Relaxed structures from a DFT study of C on Si's site near the interface of SiO2 on the polar faces of 4H-SiC

They can include metastable forms and reference structures, such as a clean host or a free molecule. Learned potentials proposed many of the starting structures, and made any amorphous part.

A periodic cell (C183H16O126Si239), relaxed in HSE06:
564
Lattice="10.6704 11.089 0 -11.524 11.089 0 -0.8096 0.6209 25.9901" pbc="T T T"
C 4.058 4.633 0.516
C 3.63 15.721 0.517
C 3.166 7.624 0.64
C 2.738 18.713 0.641
C 0.969 5.3 0.737
C -4.945 6.862 0.717
C 6.153 6.863 0.717
C -2.826 9.032 0.716
C 8.271 9.032 0.715
C -3.561 12.135 0.749
C 7.536 12.136 0.747
C -6.588 12.722 0.662
C 4.508 12.721 0.662
C 0.541 16.389 0.739
C 1.887 2.381 0.778
C -1.083 3.052 0.807
C -1.914 6.068 0.818
C 0.181 8.29 0.819
C -5.793 9.817 0.796
C 5.304 9.817 0.795
C -8.78 10.561 0.776
C 2.317 10.561 0.776
C -0.674 11.203 0.784
C 10.423 11.203 0.784
C 1.459 13.469 0.779
C -1.51 14.141 0.808
C -4.492 14.979 0.794
C 6.604 14.979 0.794
C -2.341 17.157 0.819
C -0.246 19.379 0.821
Si 2.75 5.851 1.184
Si -7.896 13.986 1.248
Si 3.2 13.985 1.248
Si 2.323 16.94 1.185
Si -6.224 8.086 1.345
Si 4.874 8.086 1.344
Si -4.065 10.327 1.287
Si 7.032 10.328 1.285
Si -5.79 16.218 1.306
Si 5.307 16.218 1.306
Si 0.607 3.579 1.402
Si -2.361 4.32 1.404
Si -3.246 7.322 1.36
Si 1.893 8.818 1.357
Si -1.117 9.5 1.391
Si -7.063 11.043 1.376
Si 4.034 11.043 1.375
Si -10.066 11.751 1.398
Si 1.032 11.75 1.399
Si -4.928 13.265 1.367
Si 6.169 13.264 1.366
Si 0.179 14.668 1.403
Si -2.788 15.409 1.405
Si -3.672 18.411 1.36
Si 1.466 19.908 1.358
Si -1.545 20.59 1.392
Si -0.227 6.585 1.45
Si -1.892 12.454 1.515
Si 9.205 12.454 1.515
Si -0.655 17.674 1.451
C 2.749 5.842 3.134
C 2.322 16.931 3.135
C -3.223 7.319 3.242
C -6.222 8.072 3.227
C 4.875 8.072 3.226
C 1.904 8.804 3.242
C -4.064 10.313 3.203
C 7.032 10.313 3.201
C 6.166 13.239 3.25
C -7.904 13.988 3.175
C 3.193 13.985 3.174
C -5.798 16.2 3.204
C 5.298 16.2 3.205
C -3.65 18.408 3.242
C 1.476 19.894 3.244
C 0.619 3.609 3.278
C -2.363 4.357 3.274
C -0.222 6.571 3.302
C -1.099 9.521 3.271
C -7.063 11.036 3.253
C 4.034 11.036 3.252
C -10.057 11.757 3.275
C 1.041 11.755 3.276
C -1.923 12.476 3.347
C 9.174 12.476 3.348
C -4.931 13.241 3.251
C 0.191 14.697 3.277
C -2.79 15.446 3.276
C -0.651 17.661 3.303
C -1.528 20.61 3.273
Si 2.341 4.127 3.833
Si 4.446 6.34 3.829
Si -4.508 8.572 3.843
Si 6.59 8.572 3.84
Si 1.914 15.213 3.831
Si 4.019 17.43 3.832
Si 0.209 1.895 3.933
Si -0.654 4.844 3.901
Si -3.662 5.595 3.861
Si 1.497 7.072 3.86
Si -1.518 7.804 3.896
Si -7.493 9.307 3.874
Si 3.604 9.308 3.872
Si 0.618 10.024 3.892
Si -2.373 10.75 3.909
Si 8.722 10.75 3.911
Si -5.354 11.518 3.872
Si 5.742 11.517 3.872
Si -8.34 12.268 3.867
Si 2.758 12.266 3.868
Si -0.217 12.983 3.932
Si -3.227 13.722 3.9
Si 7.87 13.722 3.9
Si -6.216 14.478 3.854
Si 4.881 14.476 3.852
Si -1.081 15.933 3.902
Si -4.09 16.685 3.863
Si 1.068 18.16 3.861
Si -1.947 18.892 3.899
Si 0.189 21.115 3.89
C 2.343 4.129 5.744
C 4.451 6.343 5.729
C -4.51 8.566 5.741
C 6.587 8.566 5.736
C 4.884 14.469 5.749
C 1.916 15.212 5.74
C 4.024 17.432 5.733
C 0.198 1.898 5.805
C -0.656 4.849 5.777
C -3.658 5.596 5.751
C 1.494 7.073 5.754
C -1.514 7.807 5.776
C -7.492 9.305 5.766
C 3.605 9.304 5.761
C 0.623 10.026 5.785
C -2.374 10.753 5.787
C 8.717 10.753 5.791
C -5.356 11.507 5.762
C 5.741 11.504 5.762
C -8.342 12.263 5.767
C 2.759 12.258 5.77
C -0.226 12.984 5.803
C -3.229 13.721 5.778
C 7.867 13.721 5.777
C -6.212 14.474 5.754
C -1.083 15.937 5.777
C -4.086 16.686 5.753
C 1.064 18.161 5.755
C -1.946 18.895 5.781
C 0.191 21.118 5.782
Si 0.639 3.63 6.387
Si -2.372 4.361 6.377
Si 2.764 5.849 6.393
Si -0.217 6.578 6.374
Si -3.235 7.328 6.365
Si -6.215 8.067 6.374
Si 4.882 8.067 6.359
Si 1.912 8.794 6.4
Si -1.086 9.53 6.405
Si -4.083 10.278 6.401
Si 7.007 10.274 6.407
Si -7.062 11.027 6.395
Si 4.039 11.02 6.402
Si -10.044 11.757 6.409
Si 1.056 11.755 6.41
Si -1.946 12.483 6.39
Si 9.148 12.483 6.392
Si -4.94 13.229 6.383
Si 6.156 13.225 6.381
Si -7.912 13.984 6.393
Si 3.186 13.979 6.393
Si 0.213 14.716 6.385
Si -2.799 15.45 6.376
Si -5.797 16.207 6.37
Si 5.3 16.2 6.364
Si 2.334 16.931 6.388
Si -0.647 17.667 6.377
Si -3.669 18.417 6.372
Si 1.478 19.886 6.394
Si -1.517 20.62 6.405
C -0.21 6.583 8.246
C -3.236 7.334 8.239
C 4.884 8.065 8.236
C -2.796 15.449 8.25
C 5.297 16.2 8.245
C 0.645 3.633 8.264
C -2.368 4.358 8.252
C 2.765 5.854 8.295
C -6.212 8.064 8.267
C -9.192 8.796 8.282
C 1.92 8.792 8.294
C -1.081 9.534 8.287
C -4.082 10.282 8.291
C 7 10.272 8.302
C -7.063 11.022 8.29
C 4.04 11.008 8.302
C -10.046 11.76 8.296
C 1.053 11.758 8.296
C -1.948 12.481 8.259
C 9.145 12.479 8.262
C -4.945 13.222 8.264
C 6.152 13.213 8.259
C -7.912 13.977 8.288
C 3.188 13.968 8.29
C 0.217 14.717 8.26
C -5.802 16.217 8.257
C 2.33 16.928 8.284
C -0.646 17.671 8.251
C -3.679 18.424 8.25
C -1.516 20.624 8.286
Si -1.933 6.116 8.824
Si -1.486 14.196 8.848
Si 6.563 14.944 8.835
Si -4.537 14.959 8.834
Si -2.374 17.208 8.824
Si -1.058 3.106 8.85
Si 1.059 5.354 8.912
Si -4.933 6.831 8.889
Si -7.909 7.564 8.917
Si 3.227 7.577 8.942
Si 0.209 8.298 8.902
Si -2.797 9.046 8.904
Si 5.297 9.743 8.947
Si -5.788 9.784 8.923
Si -8.766 10.523 8.917
Si 2.332 10.522 8.921
Si -11.764 11.266 8.909
Si -0.663 11.267 8.909
Si -3.651 12.012 8.917
Si 7.439 12 8.916
Si -6.643 12.744 8.942
Si 4.458 12.729 8.941
Si -9.615 13.492 8.926
Si 1.483 13.489 8.926
Si -7.492 15.699 8.922
Si 3.606 15.692 8.919
Si 0.62 16.435 8.912
Si -5.391 17.95 8.913
Si -0.232 19.39 8.903
Si -3.23 20.136 8.907
C -1.045 3.091 10.709
C -1.928 6.121 10.67
C -1.477 14.187 10.706
C 6.554 14.928 10.684
C -4.556 14.976 10.68
C -2.403 17.222 10.668
C 1.079 5.366 10.817
C -4.93 6.827 10.783
C 6.017 6.974 10.84
C -7.904 7.562 10.82
C 0.234 8.287 10.787
C -2.789 9.046 10.796
C -5.785 9.783 10.824
C -8.77 10.523 10.803
C 2.325 10.527 10.803
C -11.768 11.273 10.797
C -0.668 11.276 10.797
C -3.651 12.026 10.824
C 7.426 11.983 10.82
C -9.617 13.499 10.828
C 1.479 13.498 10.829
C -7.49 15.695 10.821
C 3.61 15.684 10.823
C 0.61 16.434 10.819
C -0.237 19.384 10.79
C -3.227 20.136 10.794
C 3.391 7.625 10.878
C 5.258 9.577 10.882
C -6.646 12.742 10.867
C 4.462 12.697 10.865
Si -2.366 4.353 11.088
Si -2.801 15.451 11.086
Si -5.327 5.088 11.386
Si -0.248 6.563 11.393
Si -3.212 7.299 11.384
C 4.899 8.058 11.43
Si -9.203 8.796 11.417
Si 1.952 8.797 11.415
Si -1.063 9.539 11.392
Si 6.987 10.233 11.433
Si -4.073 10.285 11.435
Si -10.055 11.765 11.405
Si 1.044 11.764 11.406
Si 6.175 13.241 11.448
Si -4.927 13.275 11.448
Si -5.781 16.233 11.38
Si -0.708 17.655 11.394
Si -3.697 18.413 11.38
Si -1.514 20.631 11.394
Si -1.522 1.414 11.45
Si 0.612 3.63 11.453
Si 2.808 5.875 11.453
Si -6.196 8.058 11.461
Si 4.026 10.939 11.48
Si -7.074 10.999 11.477
Si -1.94 12.518 11.451
Si -7.925 13.992 11.499
Si 3.177 13.968 11.498
Si 0.172 14.711 11.455
Si 2.332 16.926 11.451
C -2.361 4.337 12.81
C -2.786 15.424 12.807
C 4.91 8.046 13.151
C -5.708 16.169 13.243
C -5.281 5.078 13.263
C 2.783 5.859 13.349
C -0.285 6.53 13.29
C -3.196 7.267 13.277
C -9.222 8.794 13.29
C 1.876 8.796 13.277
C -1.076 9.555 13.259
C -4.076 10.281 13.321
C 7.013 10.278 13.307
C -10.051 11.765 13.259
C 1.048 11.766 13.26
C -0.721 17.62 13.292
C -3.629 18.354 13.258
C -1.512 20.645 13.261
C -1.521 1.448 13.423
C 0.562 3.626 13.402
C -6.179 8.054 13.4
C -7.079 10.98 13.398
C 4.02 10.973 13.392
C -1.944 12.542 13.425
C -4.907 13.273 13.377
C 6.192 13.263 13.377
C 0.134 14.715 13.406
C 2.354 16.945 13.353
C -7.945 14.012 13.458
C 3.156 14.003 13.457
Si -0.906 4.791 13.837
Si -3.461 5.435 13.785
Si 4.559 6.317 13.842
Si -1.501 7.812 13.838
Si -1.336 15.881 13.838
Si -3.892 16.526 13.772
Si -1.942 18.901 13.832
Si -2.745 2.879 13.867
Si -6.544 6.296 13.914
Si 1.422 7.074 13.881
Si 6.64 8.519 13.877
Si 3.574 9.195 13.945
Si -10.484 10.044 13.878
Si 0.623 10.044 13.875
Si -2.367 10.773 13.921
Si 8.718 10.769 13.916
Si -3.172 13.972 13.867
Si -6.18 14.514 13.947
Si 0.988 18.158 13.887
Si 0.22 1.872 13.983
Si 2.244 4.199 14.033
Si -4.434 8.526 13.952
Si -7.544 9.214 14.028
Si -5.355 11.521 13.954
Si 5.739 11.513 13.957
Si -8.366 12.236 13.955
Si 2.734 12.228 13.955
Si -0.205 12.961 13.985
Si 4.92 14.5 13.954
Si 1.818 15.282 14.036
C -2.379 4.404 15.125
C -2.813 15.5 15.122
H 1.257 7.157 15.326
H 0.825 18.228 15.335
O -6.306 6.161 15.542
O 4.824 6.235 15.479
O -1.558 7.94 15.467
O 6.926 8.55 15.523
O -10.435 10.214 15.522
O 0.685 10.207 15.519
O 8.691 10.497 15.543
O -2.037 19.019 15.459
O 0.42 1.656 15.643
O 1.98 4.496 15.646
O -4.105 8.561 15.581
O -7.773 8.941 15.646
O 3.416 8.878 15.568
O -2.359 10.509 15.55
O -5.457 11.536 15.569
O 5.633 11.532 15.573
O -8.578 12.117 15.583
O 2.527 12.113 15.585
O -0.003 12.741 15.643
O 5.082 14.717 15.584
O -6.014 14.767 15.57
O 1.564 15.573 15.652
Si -2.609 9 16.116
Si -3.106 20.073 16.088
H -2.395 4.443 16.21
Si -10.002 11.633 16.208
Si 1.101 11.632 16.207
H -2.833 15.542 16.206
Si 4.755 16.003 16.509
Si -6.331 16.077 16.468
H -0.707 1.764 17.081
Si 2.397 5.165 17.069
O 2.43 6.778 17.053
Si -8.025 8.25 17.106
Si 3.106 8.254 17.052
Si -5.306 11.835 17.133
Si 5.785 11.834 17.137
H -1.129 12.854 17.085
Si 1.97 16.228 17.086
O 2.013 17.843 17.079
O -4.083 12.867 17.32
O 7.013 12.86 17.323
O -7.633 15.728 17.357
O 3.449 15.663 17.395
O -4.831 5.278 17.643
O -5.251 16.426 17.613
O -2.349 8.941 17.682
O -6.648 12.532 17.728
O 4.451 12.546 17.735
O -2.844 20.019 17.655
O -6.572 8.195 17.796
O 4.543 8.181 17.773
O -5.023 10.403 17.845
O -9.88 11.498 17.808
O 1.204 11.507 17.81
O -1.089 1.542 17.938
O 6.058 10.402 17.856
O -1.517 12.636 17.941
O 2.122 9.144 17.983
O -9.022 9.102 18.055
O 1.522 4.621 18.315
O 1.079 15.686 18.321
Si 8.173 13.243 18.38
Si -2.925 13.251 18.377
O -2.388 3.775 18.502
O -2.815 14.873 18.494
Si -5.522 9.077 18.632
Si 5.568 9.066 18.636
O -2.159 6.475 18.697
O -2.581 17.571 18.702
Si -2.714 7.983 18.925
Si -9.618 10.329 18.927
Si 1.486 10.318 18.904
Si -3.154 19.073 18.92
O -4.323 8.074 19.038
Si -6.971 13.318 19.11
Si 4.118 13.306 19.13
O -4.762 19.155 19.063
Si -5.227 5.036 19.237
O -8.528 13.722 19.242
Si -5.654 16.146 19.2
O 2.559 13.7 19.266
O -6.034 14.587 19.336
O 5.05 14.572 19.399
Si -2.41 5.069 19.476
Si -2.84 16.163 19.473
Si 1.892 3.733 19.633
O 0.086 9.977 19.625
Si 1.455 14.806 19.642
H -6.276 5.932 19.711
H -6.711 17.025 19.688
O -0.351 21.12 19.657
O 7.745 12.549 19.777
O -3.353 12.561 19.777
O -6.225 9.585 19.979
O 4.846 9.554 19.98
O -3.885 5.225 20.122
O -8.579 10.678 20.141
O 2.507 10.657 20.136
O -4.321 16.323 20.103
O 0.536 3.026 20.164
O 0.098 14.105 20.177
O -2.472 19.694 20.229
O -2.046 8.584 20.251
O -6.567 12.284 20.276
O 4.525 12.254 20.276
O -1.319 4.85 20.639
O -1.758 15.933 20.644
Si -7.033 10.793 20.656
Si 4.051 10.768 20.659
Si -0.994 9.677 20.792
Si -1.433 20.779 20.805
O 2.444 4.665 20.868
O 2.007 15.747 20.871
Si -0.508 3.599 21.275
O -1.834 10.973 21.274
O 9.243 10.972 21.308
Si -2.84 12.247 21.269
Si 8.249 12.253 21.276
Si -0.944 14.686 21.284
O -1.54 2.454 21.723
O -1.971 13.538 21.735
O 1.06 6.696 21.764
O 0.631 17.784 21.765
O -0.235 9.009 22.059
O -0.675 20.093 22.062
Si 1.662 5.244 22.171
O -6.577 10.704 22.208
O 4.519 10.686 22.209
O -4.159 12.015 22.203
O 6.925 12.032 22.205
Si 1.229 16.332 22.173
O 0.421 4.214 22.473
O -0.015 15.306 22.479
Si 0.2 7.634 22.762
Si -0.231 18.721 22.764
Si -5.465 11.534 23.062
Si 5.625 11.53 23.06
O -1.117 6.79 23.226
O -1.547 17.875 23.226
O 2.537 5.49 23.51
O 2.108 16.576 23.511
O -6.288 12.664 23.844
O 4.795 12.654 23.843
O 1.15 7.923 24.047
O 0.719 19.011 24.048
O -2.263 4.464 24.133
O -2.692 15.551 24.134
O -7.401 14.789 24.247
O 3.698 14.789 24.248
O -1.342 2.034 24.341
O -6.026 5.997 24.33
O -7.165 8.187 24.291
O -4.424 8.248 24.31
O 3.934 8.189 24.29
O -4.933 10.651 24.293
O 6.167 10.652 24.291
O -1.765 13.124 24.344
O -6.451 17.086 24.33
O -4.849 19.338 24.309
O -8.719 10.117 24.356
O 2.38 10.12 24.356
O -2.388 10.382 24.363
O -11.097 11.256 24.358
O -0.001 11.251 24.358
O -8.888 12.67 24.387
O 2.201 12.674 24.39
O -2.812 21.469 24.364
Si -1.502 5.879 24.495
Si -1.93 16.965 24.497
Si -7.845 16.263 24.619
Si 3.251 16.261 24.619
Si -5.784 7.517 24.841
Si 5.315 7.517 24.841
Si -8.661 8.564 24.781
Si 2.438 8.566 24.781
Si -7.435 13.292 24.766
Si 3.656 13.291 24.766
Si -3.786 9.678 24.851
Si 7.313 9.678 24.851
Si -9.597 11.326 24.925
Si 1.498 11.326 24.926
Si -1.466 11.632 24.913
Si 9.632 11.633 24.912
Si -2.299 3.124 25.074
Si -2.726 14.212 25.076
O -0.097 5.667 25.317
O -0.524 16.755 25.318
O -2.538 6.767 25.377
O -4.074 13.232 25.365
O 7.02 13.235 25.363
O -2.966 17.854 25.378
H 0.995 3.01 25.674
H -0.649 8.865 25.715
H -6.631 10.45 25.694
H 4.466 10.45 25.692
H 0.566 14.097 25.675
H -5.272 15.586 25.69
H 5.824 15.586 25.69
H -1.076 19.955 25.717
